Relaxed structures from a DFT study of these cases:
- N in place of one Rh atom in the top plane of the stepped Rh(211) surface
- N in place of one Rh atom 0.7 Å below the stepped Rh(211) surface
- N in place of one Rh atom 2.2 Å below the stepped Rh(211) surface
- N in place of one Rh atom 4.5 Å below the stepped Rh(211) surface

They can include metastable forms, forms that only their symmetry keeps from distorting, and reference structures, such as a clean host or a free molecule. Many lattices were held, and may come from another functional. Learned potentials proposed many of the starting structures, and made any amorphous part.

A slab (1 N and 55 Rh atoms), relaxed in rev-vdW-DF2 with the first 16 atoms held:
56
Lattice="8.5123 0 0 -1.7025 8.3403 0 0 0 23.6" pbc="T T F"
Rh 4.256 1.738 5.5
Rh 5.959 3.823 5.5
Rh -0.851 5.908 5.5
Rh 0.851 7.993 5.5
Rh 6.81 1.39 6.277
Rh 0 3.475 6.277
Rh 1.702 5.56 6.277
Rh 3.405 7.645 6.277
Rh 0.851 1.042 7.054
Rh 2.554 3.128 7.054
Rh 4.256 5.213 7.054
Rh 5.959 7.298 7.054
Rh 3.405 0.695 7.831
Rh 5.107 2.78 7.831
Rh 6.81 4.865 7.831
Rh 0 6.95 7.831
Rh 5.979 0.34 8.581
Rh 7.676 2.414 8.578
Rh 0.866 4.503 8.581
Rh 2.57 6.592 8.584
Rh 1.716 2.079 9.372
Rh 3.418 4.165 9.375
Rh 5.12 6.243 9.374
Rh -1.698 8.328 9.372
Rh 4.268 1.734 10.14
Rh 5.971 3.813 10.142
Rh -0.85 5.899 10.142
Rh 0.86 7.987 10.14
Rh 6.816 1.387 10.92
Rh 0.012 3.477 10.903
Rh 1.699 5.562 10.909
Rh 3.41 7.637 10.884
Rh 0.86 1.034 11.658
Rh 2.543 3.128 11.692
Rh 4.254 5.213 11.688
Rh 5.96 7.312 11.701
Rh 3.403 0.699 12.449
Rh 6.804 4.86 12.45
Rh 5.102 2.781 12.469
Rh -0.015 6.967 12.451
Rh 5.96 0.33 13.236
Rh 7.635 2.418 13.249
Rh 0.861 4.535 13.203
Rh 2.578 6.599 13.199
Rh 5.12 6.258 14.047
Rh 1.781 2.074 14.078
Rh 3.413 4.159 14.065
Rh 6.798 8.313 14.115
Rh 4.294 1.727 14.731
Rh 5.917 3.866 14.731
Rh -0.88 5.899 14.73
Rh 0.895 7.955 14.743
N 0.047 1.77 14.904
Rh 1.668 5.571 15.449
Rh 3.357 7.617 15.436
Rh -0.021 3.595 15.542

A slab (1 N and 55 Rh atoms), relaxed in rev-vdW-DF2 with the first 16 atoms held:
56
Lattice="8.5123 0 0 -1.7025 8.3403 0 0 0 23.6" pbc="T T F"
Rh 4.256 1.738 5.5
Rh 5.959 3.823 5.5
Rh -0.851 5.908 5.5
Rh 0.851 7.993 5.5
Rh 6.81 1.39 6.277
Rh 0 3.475 6.277
Rh 1.702 5.56 6.277
Rh 3.405 7.645 6.277
Rh 0.851 1.042 7.054
Rh 2.554 3.128 7.054
Rh 4.256 5.213 7.054
Rh 5.959 7.298 7.054
Rh 3.405 0.695 7.831
Rh 5.107 2.78 7.831
Rh 6.81 4.865 7.831
Rh 0 6.95 7.831
Rh 5.984 0.336 8.578
Rh 7.678 2.417 8.582
Rh 0.867 4.5 8.586
Rh 2.571 6.59 8.585
Rh 1.714 2.073 9.377
Rh 3.417 4.158 9.377
Rh 5.123 6.244 9.378
Rh -1.693 8.33 9.378
Rh 4.263 1.728 10.13
Rh 5.966 3.816 10.146
Rh -0.846 5.902 10.134
Rh 0.856 7.989 10.143
Rh 6.81 1.388 10.913
Rh 0.005 3.475 10.901
Rh 1.704 5.572 10.903
Rh 3.409 7.642 10.891
Rh 0.854 1.048 11.685
Rh 2.554 3.135 11.694
Rh 4.252 5.208 11.693
Rh 5.95 7.295 11.692
Rh 3.42 0.705 12.435
Rh -0.009 6.951 12.442
Rh 5.115 2.777 12.471
Rh 6.797 4.857 12.474
Rh 7.683 2.401 13.234
Rh 0.853 4.504 13.218
Rh 2.572 6.603 13.206
Rh 5.996 0.359 13.254
Rh 1.7 2.051 14.036
Rh 5.108 6.267 14.045
Rh -1.691 8.331 13.992
Rh 3.399 4.156 14.063
Rh 4.227 1.717 14.704
Rh -0.839 5.958 14.72
Rh 0.85 8.015 14.725
Rh 5.923 3.826 14.809
Rh 3.346 7.647 15.432
Rh 0.141 3.556 15.523
Rh 1.686 5.651 15.461
N 7 3.445 16.209

A slab (1 N and 55 Rh atoms), relaxed in rev-vdW-DF2 with the first 16 atoms held:
56
Lattice="8.5123 0 0 -1.7025 8.3403 0 0 0 23.6" pbc="T T F"
Rh 4.256 1.738 5.5
Rh 5.959 3.823 5.5
Rh -0.851 5.908 5.5
Rh 0.851 7.993 5.5
Rh 6.81 1.39 6.277
Rh 0 3.475 6.277
Rh 1.702 5.56 6.277
Rh 3.405 7.645 6.277
Rh 0.851 1.042 7.054
Rh 2.554 3.128 7.054
Rh 4.256 5.213 7.054
Rh 5.959 7.298 7.054
Rh 3.405 0.695 7.831
Rh 5.107 2.78 7.831
Rh 6.81 4.865 7.831
Rh 0 6.95 7.831
Rh 5.981 0.334 8.58
Rh 7.679 2.414 8.58
Rh 0.867 4.502 8.586
Rh 2.572 6.59 8.586
Rh 1.713 2.075 9.371
Rh 3.415 4.162 9.376
Rh 5.12 6.247 9.371
Rh -1.694 8.333 9.379
Rh 4.262 1.729 10.139
Rh 5.969 3.819 10.139
Rh -0.844 5.905 10.138
Rh 0.856 7.986 10.138
Rh 6.817 1.384 10.912
Rh 0.003 3.476 10.896
Rh 1.696 5.566 10.917
Rh 3.405 7.642 10.896
Rh 0.852 1.048 11.681
Rh 2.559 3.132 11.695
Rh 4.253 5.207 11.695
Rh 5.954 7.296 11.681
Rh 5.127 2.764 12.438
Rh -0.007 6.956 12.439
Rh 3.411 0.723 12.46
Rh 6.783 4.853 12.46
Rh 0.852 4.501 13.207
Rh 2.57 6.605 13.207
Rh 5.995 0.349 13.252
Rh 7.667 2.397 13.252
Rh 1.663 2.051 14.022
Rh 5.133 6.301 14.022
Rh -1.68 8.322 14.006
Rh 3.391 4.182 14.097
Rh -0.863 5.928 14.732
Rh 0.829 8 14.732
Rh 4.265 1.647 14.809
Rh 6.049 3.832 14.809
Rh 0.059 3.566 15.45
Rh 3.327 7.57 15.45
N 4.391 3.365 15.543
Rh 1.628 5.621 15.459

A slab (1 N and 55 Rh atoms), relaxed in rev-vdW-DF2 with the first 16 atoms held:
56
Lattice="8.5123 0 0 -1.7025 8.3403 0 0 0 23.6" pbc="T T F"
Rh 4.256 1.738 5.5
Rh 5.959 3.823 5.5
Rh -0.851 5.908 5.5
Rh 0.851 7.993 5.5
Rh 6.81 1.39 6.277
Rh 0 3.475 6.277
Rh 1.702 5.56 6.277
Rh 3.405 7.645 6.277
Rh 0.851 1.042 7.054
Rh 2.554 3.128 7.054
Rh 4.256 5.213 7.054
Rh 5.959 7.298 7.054
Rh 3.405 0.695 7.831
Rh 5.107 2.78 7.831
Rh 6.81 4.865 7.831
Rh 0 6.95 7.831
Rh 5.975 0.334 8.586
Rh 7.676 2.411 8.582
Rh 0.869 4.503 8.579
Rh 2.577 6.592 8.582
Rh 1.718 2.073 9.37
Rh 3.42 4.157 9.37
Rh 5.117 6.249 9.377
Rh -1.695 8.332 9.377
Rh 4.269 1.727 10.15
Rh 5.973 3.816 10.125
Rh -0.845 5.903 10.145
Rh 0.86 7.98 10.125
Rh 6.804 1.382 10.92
Rh 0.007 3.468 10.89
Rh 1.711 5.555 10.891
Rh 3.412 7.653 10.921
Rh 0.855 1.039 11.681
Rh 2.561 3.122 11.69
Rh 4.261 5.209 11.681
Rh 5.949 7.306 11.707
Rh 6.799 4.864 12.43
Rh -0.001 6.961 12.43
Rh 3.397 0.707 12.477
Rh 5.094 2.785 12.477
Rh 7.688 2.431 13.208
Rh 0.861 4.509 13.202
Rh 2.561 6.577 13.208
Rh 5.887 0.405 13.297
Rh 1.713 2.079 14.004
Rh 3.413 4.161 14.004
Rh 5.144 6.206 14.029
Rh -1.647 8.315 14.03
Rh 5.989 3.844 14.712
Rh -0.857 5.913 14.731
Rh 0.836 7.959 14.712
N 5.244 0.927 15.162
Rh 7.014 1.379 15.528
Rh 0.001 3.532 15.457
Rh 1.647 5.548 15.456
Rh 3.458 7.442 15.53

A slab (1 N and 55 Rh atoms), relaxed in rev-vdW-DF2 with the first 16 atoms held:
56
Lattice="8.5123 0 0 -1.7025 8.3403 0 0 0 23.6" pbc="T T F"
Rh 4.256 1.738 5.5
Rh 5.959 3.823 5.5
Rh -0.851 5.908 5.5
Rh 0.851 7.993 5.5
Rh 6.81 1.39 6.277
Rh 0 3.475 6.277
Rh 1.702 5.56 6.277
Rh 3.405 7.645 6.277
Rh 0.851 1.042 7.054
Rh 2.554 3.128 7.054
Rh 4.256 5.213 7.054
Rh 5.959 7.298 7.054
Rh 3.405 0.695 7.831
Rh 5.107 2.78 7.831
Rh 6.81 4.865 7.831
Rh 0 6.95 7.831
Rh 5.974 0.332 8.579
Rh 7.681 2.417 8.574
Rh 0.867 4.503 8.582
Rh 2.572 6.585 8.574
Rh 1.711 2.074 9.364
Rh 3.417 4.161 9.381
Rh 5.112 6.245 9.373
Rh -1.698 8.331 9.376
Rh 4.261 1.732 10.142
Rh 5.969 3.822 10.135
Rh -0.85 5.911 10.149
Rh 0.854 7.984 10.133
Rh 6.814 1.388 10.893
Rh 0.002 3.477 10.903
Rh 1.708 5.554 10.903
Rh 3.402 7.64 10.893
Rh 0.866 1.032 11.675
Rh 2.556 3.118 11.702
Rh 4.249 5.204 11.716
Rh 5.957 7.293 11.688
Rh 5.119 2.753 12.448
Rh -0.012 6.957 12.444
Rh 3.421 0.724 12.479
Rh 6.774 4.862 12.476
Rh 5.938 0.364 13.194
Rh 7.679 2.405 13.2
Rh 0.861 4.514 13.223
Rh 2.56 6.609 13.213
Rh 1.684 2.05 14
Rh 5.121 6.312 14.035
Rh 3.376 4.149 14.114
Rh -1.688 8.335 14.066
Rh 0.852 8.01 14.697
Rh 6.004 3.793 14.826
Rh -0.84 5.92 14.754
Rh 6.788 1.299 15.42
Rh -0.007 3.5 15.446
Rh 3.361 7.775 15.403
Rh 1.635 5.646 15.477
N 4.372 3.695 15.567

A slab (1 N and 55 Rh atoms), relaxed in rev-vdW-DF2 with the first 16 atoms held:
56
Lattice="8.5123 0 0 -1.7025 8.3403 0 0 0 23.6" pbc="T T F"
Rh 4.256 1.738 5.5
Rh 5.959 3.823 5.5
Rh -0.851 5.908 5.5
Rh 0.851 7.993 5.5
Rh 6.81 1.39 6.277
Rh 0 3.475 6.277
Rh 1.702 5.56 6.277
Rh 3.405 7.645 6.277
Rh 0.851 1.042 7.054
Rh 2.554 3.128 7.054
Rh 4.256 5.213 7.054
Rh 5.959 7.298 7.054
Rh 3.405 0.695 7.831
Rh 5.107 2.78 7.831
Rh 6.81 4.865 7.831
Rh 0 6.95 7.831
Rh 5.979 0.331 8.583
Rh 7.676 2.414 8.581
Rh 0.862 4.509 8.577
Rh 2.575 6.592 8.581
Rh 1.718 2.078 9.373
Rh 3.415 4.157 9.373
Rh 5.115 6.249 9.379
Rh -1.695 8.334 9.379
Rh 4.276 1.721 10.143
Rh 5.967 3.813 10.14
Rh -0.842 5.901 10.142
Rh 0.863 7.987 10.14
Rh 6.815 1.381 10.93
Rh 0.006 3.474 10.894
Rh 1.705 5.555 10.894
Rh 3.415 7.642 10.93
Rh 0.834 1.043 11.693
Rh 2.559 3.123 11.698
Rh 4.253 5.23 11.693
Rh 5.941 7.312 11.68
Rh 3.43 0.696 12.447
Rh 5.112 2.755 12.447
Rh 6.794 4.881 12.437
Rh -0.019 6.963 12.437
Rh 7.658 2.431 13.188
Rh 0.871 4.502 13.206
Rh 2.554 6.606 13.188
Rh 1.711 2.06 14.06
Rh 3.432 4.167 14.06
Rh 5.127 6.234 14.061
Rh -1.677 8.326 14.061
Rh 4.257 1.737 14.666
Rh 5.952 3.813 14.706
Rh -0.795 5.862 14.728
Rh 0.86 8.001 14.706
N 5.253 7.874 15.177
Rh 6.774 1.453 15.413
Rh -0.035 3.472 15.434
Rh 1.699 5.595 15.434
Rh 3.336 7.668 15.413

A slab (1 N and 55 Rh atoms), relaxed in rev-vdW-DF2 with the first 16 atoms held:
56
Lattice="8.5123 0 0 -1.7025 8.3403 0 0 0 23.6" pbc="T T F"
Rh 4.256 1.738 5.5
Rh 5.959 3.823 5.5
Rh -0.851 5.908 5.5
Rh 0.851 7.993 5.5
Rh 6.81 1.39 6.277
Rh 0 3.475 6.277
Rh 1.702 5.56 6.277
Rh 3.405 7.645 6.277
Rh 0.851 1.042 7.054
Rh 2.554 3.128 7.054
Rh 4.256 5.213 7.054
Rh 5.959 7.298 7.054
Rh 3.405 0.695 7.831
Rh 5.107 2.78 7.831
Rh 6.81 4.865 7.831
Rh 0 6.95 7.831
Rh 5.976 0.335 8.585
Rh 7.677 2.416 8.569
Rh 0.868 4.505 8.578
Rh 2.573 6.594 8.587
Rh 1.717 2.073 9.373
Rh 3.417 4.162 9.373
Rh 5.117 6.245 9.377
Rh -1.694 8.334 9.375
Rh 4.265 1.73 10.145
Rh 5.965 3.813 10.142
Rh -0.85 5.898 10.138
Rh 0.863 7.989 10.143
Rh 6.817 1.395 10.901
Rh 0.011 3.468 10.884
Rh 1.691 5.559 10.896
Rh 3.406 7.642 10.9
Rh 0.842 1.047 11.679
Rh 2.551 3.142 11.684
Rh 4.255 5.207 11.685
Rh 5.956 7.297 11.677
Rh 6.806 4.852 12.438
Rh 0.009 6.951 12.44
Rh 3.385 0.719 12.455
Rh 5.107 2.764 12.474
Rh 0.87 4.517 13.206
Rh 5.984 0.4 13.314
Rh 7.667 2.4 13.252
Rh 2.576 6.605 13.28
Rh 0.048 0 13.983
Rh 1.676 2.097 14.037
Rh 3.396 4.132 14.077
Rh 5.169 6.204 14.096
N 3.794 7.416 14.645
Rh 5.972 3.794 14.718
Rh -0.874 5.904 14.717
Rh 0.773 8.025 14.736
Rh 4.184 1.765 14.76
Rh 0.009 3.556 15.435
Rh 1.582 5.605 15.513
Rh 2.865 7.829 16.161

A slab (1 N and 55 Rh atoms), relaxed in rev-vdW-DF2 with the first 16 atoms held:
56
Lattice="8.5123 0 0 -1.7025 8.3403 0 0 0 23.6" pbc="T T F"
Rh 4.256 1.738 5.5
Rh 5.959 3.823 5.5
Rh -0.851 5.908 5.5
Rh 0.851 7.993 5.5
Rh 6.81 1.39 6.277
Rh 0 3.475 6.277
Rh 1.702 5.56 6.277
Rh 3.405 7.645 6.277
Rh 0.851 1.042 7.054
Rh 2.554 3.128 7.054
Rh 4.256 5.213 7.054
Rh 5.959 7.298 7.054
Rh 3.405 0.695 7.831
Rh 5.107 2.78 7.831
Rh 6.81 4.865 7.831
Rh 0 6.95 7.831
Rh 5.996 0.353 8.617
Rh 7.663 2.395 8.617
Rh 0.863 4.505 8.569
Rh 2.568 6.594 8.569
Rh 8.501 0.009 9.353
Rh 1.706 2.089 9.356
Rh 3.419 4.159 9.38
Rh 5.104 6.251 9.356
Rh 4.304 1.726 10.149
Rh 5.979 3.778 10.149
Rh -0.856 5.913 10.135
Rh 0.846 7.997 10.135
Rh 0.002 3.504 10.872
Rh 1.705 5.559 10.898
Rh 3.377 7.637 10.872
Rh 0.892 1.077 11.649
Rh 5.933 7.251 11.649
Rh 2.553 3.129 11.691
Rh 4.254 5.213 11.692
Rh 3.397 0.706 12.442
Rh 5.093 2.791 12.432
Rh 6.797 4.871 12.442
Rh 0.003 6.948 12.445
N 7.711 0.654 12.583
Rh 5.888 0.349 13.242
Rh 7.645 2.501 13.241
Rh 0.871 4.508 13.211
Rh 2.567 6.585 13.211
Rh 1.746 2.101 14.106
Rh 3.407 4.168 14.06
Rh 5.1 6.21 14.106
Rh -1.701 8.339 14.24
Rh -0.856 5.899 14.734
Rh 0.859 8 14.734
Rh 4.254 1.743 14.751
Rh 5.953 3.824 14.751
Rh 6.732 1.454 15.541
Rh -0.014 3.519 15.475
Rh 1.679 5.579 15.463
Rh 3.359 7.651 15.475

A slab (1 N and 55 Rh atoms), relaxed in rev-vdW-DF2 with the first 16 atoms held:
56
Lattice="8.5123 0 0 -1.7025 8.3403 0 0 0 23.6" pbc="T T F"
Rh 4.256 1.738 5.5
Rh 5.959 3.823 5.5
Rh -0.851 5.908 5.5
Rh 0.851 7.993 5.5
Rh 6.81 1.39 6.277
Rh 0 3.475 6.277
Rh 1.702 5.56 6.277
Rh 3.405 7.645 6.277
Rh 0.851 1.042 7.054
Rh 2.554 3.128 7.054
Rh 4.256 5.213 7.054
Rh 5.959 7.298 7.054
Rh 3.405 0.695 7.831
Rh 5.107 2.78 7.831
Rh 6.81 4.865 7.831
Rh 0 6.95 7.831
Rh 5.967 0.324 8.6
Rh 7.612 2.436 8.563
Rh 0.88 4.53 8.563
Rh 2.576 6.592 8.584
Rh 1.775 2.085 9.381
Rh 3.427 4.166 9.394
Rh 5.101 6.243 9.395
Rh 6.782 8.263 9.381
N -0.002 1.734 10.171
Rh 4.324 1.72 10.161
Rh 5.951 3.81 10.163
Rh -0.842 5.904 10.152
Rh 0.896 7.966 10.152
Rh 1.732 5.559 10.921
Rh 3.432 7.656 10.92
Rh -0.003 3.55 10.961
Rh 2.608 3.14 11.742
Rh 4.267 5.209 11.723
Rh 5.938 7.283 11.735
Rh 0.846 1.013 11.807
Rh 5.15 2.756 12.442
Rh 3.431 0.704 12.453
Rh 6.793 4.863 12.477
Rh 0.002 6.952 12.46
Rh 6 0.369 13.187
Rh 0.887 4.509 13.238
Rh 2.586 6.596 13.231
Rh 7.64 2.423 13.259
Rh 1.735 2.072 14.088
Rh 3.437 4.159 14.086
Rh 5.129 6.242 14.093
Rh 6.812 8.321 14.097
Rh 0.87 7.985 14.74
Rh 4.275 1.735 14.754
Rh 5.965 3.819 14.77
Rh -0.83 5.902 14.757
Rh 3.386 7.675 15.448
Rh 6.775 1.416 15.474
Rh -0.015 3.506 15.466
Rh 1.694 5.586 15.471
